Relaxed structures: Pnma Ru4Si3(001) on P-6m2 TaN(10-11)

4 cells of Ru4Si3(001) on 7 of TaN(10-11), with [010] along [10-1-2]; the film is strained by −0.9% and −4.2% in the plane and +3.1% along its normal. The learned potential PET-MAD placed the film on the substrate, for up to three pairs of terminations. DFT then relaxed up to 6 Å on each side of the interface, with the rest of the substrate held and the rest of the film rigid, and the same atoms of each slab alone.

The strained slab of Pnma Ru4Si3(001) alone (64 Ru and 48 Si atoms), relaxed in r2SCAN+rVV10:
112
Lattice="0 7.6785 0 -10.2568 3.8392 0 0 0 30.24" pbc="T T F"
Si -3.656 1.937 7.016
Ru -1.029 1.936 7.036
Si -8.785 5.776 7.016
Ru -6.157 5.774 7.036
Si -3.656 5.775 7.016
Ru -1.029 5.776 7.036
Si -8.785 9.614 7.016
Ru -6.157 9.615 7.036
Si -5.271 3.853 8.08
Si -0.139 3.853 8.073
Si -5.267 7.692 8.073
Si -0.142 7.692 8.08
Ru -7.817 3.853 8.204
Ru -2.687 3.853 8.205
Ru -7.813 7.692 8.204
Ru -2.688 7.692 8.204
Ru -4.443 1.931 9.309
Ru -9.571 5.772 9.309
Ru -4.442 5.771 9.309
Ru -9.571 9.609 9.309
Si -1.783 1.933 9.393
Si -6.912 5.772 9.393
Si -1.783 5.771 9.393
Si -6.912 9.611 9.393
Si -8.729 3.851 10.551
Si -3.6 3.851 10.551
Si -8.728 7.69 10.552
Si -3.6 7.69 10.552
Ru -6.113 3.852 10.659
Ru -0.985 3.852 10.661
Ru -6.113 7.691 10.66
Ru -0.984 7.691 10.658
Ru -2.8 1.931 11.646
Ru -7.929 5.77 11.646
Ru -2.8 5.77 11.646
Ru -7.928 9.61 11.646
Si -0.445 1.932 12.161
Si -5.574 5.772 12.161
Si -0.445 5.772 12.161
Si -5.574 9.611 12.161
Ru -9.514 3.852 12.915
Ru -4.386 3.852 12.915
Ru -9.514 7.691 12.915
Ru -4.386 7.691 12.915
Ru -6.951 3.849 13.371
Ru -1.822 3.849 13.371
Ru -6.951 7.689 13.371
Ru -1.822 7.689 13.371
Si -3.021 1.931 14.146
Si -8.149 5.77 14.146
Si -3.021 5.77 14.146
Si -8.149 9.609 14.146
Ru -0.266 1.929 14.677
Ru -5.394 5.768 14.677
Ru -0.266 5.768 14.677
Ru -5.394 9.607 14.677
Ru -8.669 3.852 15.643
Ru -3.541 3.851 15.643
Ru -8.669 7.691 15.643
Ru -3.541 7.691 15.643
Si -6.186 3.848 15.752
Si -1.058 3.848 15.752
Si -6.186 7.687 15.752
Si -1.058 7.687 15.752
Si -4.386 1.937 16.917
Si -9.514 5.776 16.917
Si -4.386 5.776 16.917
Si -9.514 9.615 16.917
Ru -1.941 1.928 17.062
Ru -7.069 5.767 17.062
Ru -1.941 5.767 17.062
Ru -7.069 9.606 17.062
Ru -5.253 3.851 18.048
Ru -0.125 3.851 18.048
Ru -5.253 7.69 18.048
Ru -0.125 7.69 18.048
Si -7.938 3.842 18.192
Si -2.809 3.842 18.192
Si -7.938 7.681 18.192
Si -2.809 7.681 18.192
Si -1.023 1.93 19.329
Si -6.151 5.769 19.329
Si -1.023 5.769 19.329
Si -6.151 9.609 19.329
Ru -3.651 1.927 19.451
Ru -8.779 5.767 19.451
Ru -3.651 5.767 19.451
Ru -8.779 9.606 19.451
Ru -6.95 3.849 20.418
Ru -1.822 3.849 20.418
Ru -6.95 7.688 20.418
Ru -1.822 7.688 20.418
Si -9.388 3.848 20.82
Si -4.259 3.848 20.82
Si -9.388 7.687 20.82
Si -4.259 7.687 20.82
Ru -0.298 1.93 21.68
Ru -5.427 5.769 21.68
Ru -0.298 5.769 21.68
Ru -5.427 9.608 21.68
Ru -2.861 1.927 22.177
Ru -7.99 5.766 22.177
Ru -2.861 5.766 22.177
Ru -7.99 9.606 22.177
Si -6.575 3.848 22.896
Si -1.446 3.848 22.896
Si -6.575 7.687 22.896
Si -1.446 7.687 22.896
Ru -9.299 3.846 23.184
Ru -4.171 3.846 23.184
Ru -9.299 7.686 23.184
Ru -4.171 7.686 23.184
